Relaxed crystal structures

TmAgP2Se6 (P-31c), relaxed in r2SCAN+rVV10:
{"group": "P-31c", "cell": {"a": 6.554, "c": 13.473}, "sites": [["Ag", "2c", "1/3", "2/3", 0.25], ["Tm", "2a", 0, 0, 0.25], ["P", "4f", "1/3", "2/3", 0.6663], ["Se", "12i", 0.0201, 0.3422, 0.6177]]}

AgInP2Se6 (P-31c), relaxed in r2SCAN+rVV10:
{"group": "P-31c", "cell": {"a": 6.492, "c": 13.417}, "sites": [["Ag", "2c", "1/3", "2/3", 0.25], ["In", "2a", 0, 0, 0.25], ["P", "4f", "1/3", "2/3", 0.6657], ["Se", "12i", 0.016, 0.3373, 0.6183]]}

AgAlP2Se6 (P-31c), relaxed in r2SCAN+rVV10:
{"group": "P-31c", "cell": {"a": 6.347, "c": 13.461}, "sites": [["Ag", "2c", "1/3", "2/3", 0.25], ["Al", "2a", 0, 0, 0.25], ["P", "4f", "1/3", "2/3", 0.6675], ["Se", "12i", 0.0184, 0.3151, 0.6237]]}

AgGaP2S6 (P-31c), relaxed in r2SCAN+rVV10:
{"group": "P-31c", "cell": {"a": 6.047, "c": 12.927}, "sites": [["Ag", "2c", "1/3", "2/3", 0.25], ["Ga", "2a", 0, 0, 0.25], ["P", "4f", "1/3", "2/3", 0.6643], ["S", "12i", 0.0264, 0.3264, 0.6235]]}

AuScP2Se6 (P-31c), relaxed in r2SCAN+rVV10:
{"group": "P-31c", "cell": {"a": 6.441, "c": 13.419}, "sites": [["Au", "2c", "1/3", "2/3", 0.25], ["Sc", "2a", 0, 0, 0.25], ["P", "4f", "1/3", "2/3", 0.6663], ["Se", "12i", 0.0188, 0.3306, 0.6189]]}
